Relaxed crystal structures

SrAg2Si2 (I4/mmm), relaxed in PBE:
{"group": "I4/mmm", "cell": {"a": 4.423, "c": 10.483}, "sites": [["Sr", "2a", 0, 0, 0], ["Ag", "4d", 0, 0.5, 0.25], ["Si", "4e", 0, 0, 0.3882]]}

SrCo2Si2 (I4/mmm), relaxed in PBE:
{"group": "I4/mmm", "cell": {"a": 3.939, "c": 10.72}, "sites": [["Sr", "2a", 0, 0, 0], ["Co", "4d", 0, 0.5, 0.25], ["Si", "4e", 0, 0, 0.355]]}

SrRu2Si2 (I4/mmm), relaxed in PBE:
{"group": "I4/mmm", "cell": {"a": 4.263, "c": 10.162}, "sites": [["Sr", "2a", 0, 0, 0], ["Ru", "4d", 0, 0.5, 0.25], ["Si", "4e", 0, 0, 0.3542]]}

BaRu2Si2 (I4/mmm), relaxed in PBE:
{"group": "I4/mmm", "cell": {"a": 4.301, "c": 11.234}, "sites": [["Ba", "2a", 0, 0, 0], ["Ru", "4d", 0, 0.5, 0.25], ["Si", "4e", 0, 0, 0.3372]]}

CsRh2Si2 (I4/mmm), relaxed in PBE:
{"group": "I4/mmm", "cell": {"a": 4.129, "c": 14.501}, "sites": [["Cs", "2a", 0, 0, 0], ["Rh", "4d", 0, 0.5, 0.25], ["Si", "4e", 0, 0, 0.3274]]}

BaIr2Si2 (I4/mmm), relaxed in PBE:
{"group": "I4/mmm", "cell": {"a": 4.141, "c": 12.006}, "sites": [["Ba", "2a", 0, 0, 0], ["Ir", "4d", 0, 0.5, 0.25], ["Si", "4e", 0, 0, 0.3495]]}

CsPt2Si2 (I4/mmm), relaxed in PBE:
{"group": "I4/mmm", "cell": {"a": 4.153, "c": 14.868}, "sites": [["Cs", "2a", 0, 0, 0], ["Pt", "4d", 0, 0.5, 0.25], ["Si", "4e", 0, 0, 0.3355]]}

KPt2Si2 (I4/mmm), relaxed in PBE:
{"group": "I4/mmm", "cell": {"a": 4.285, "c": 10.699}, "sites": [["K", "2a", 0, 0, 0], ["Pt", "4d", 0, 0.5, 0.25], ["Si", "4e", 0, 0, 0.3621]]}

CsPd2Si2 (I4/mmm), relaxed in PBE:
{"group": "I4/mmm", "cell": {"a": 4.176, "c": 14.751}, "sites": [["Cs", "2a", 0, 0, 0], ["Pd", "4d", 0, 0.5, 0.25], ["Si", "4e", 0, 0, 0.3336]]}

BaNi2Si2 (I4/mmm), relaxed in PBE:
{"group": "I4/mmm", "cell": {"a": 4.116, "c": 11.579}, "sites": [["Ba", "2a", 0, 0, 0], ["Ni", "4d", 0, 0.5, 0.25], ["Si", "4e", 0, 0, 0.335]]}

BaCo2Si2 (I4/mmm), relaxed in PBE:
{"group": "I4/mmm", "cell": {"a": 3.926, "c": 12.201}, "sites": [["Ba", "2a", 0, 0, 0], ["Co", "4d", 0, 0.5, 0.25], ["Si", "4e", 0, 0, 0.34]]}
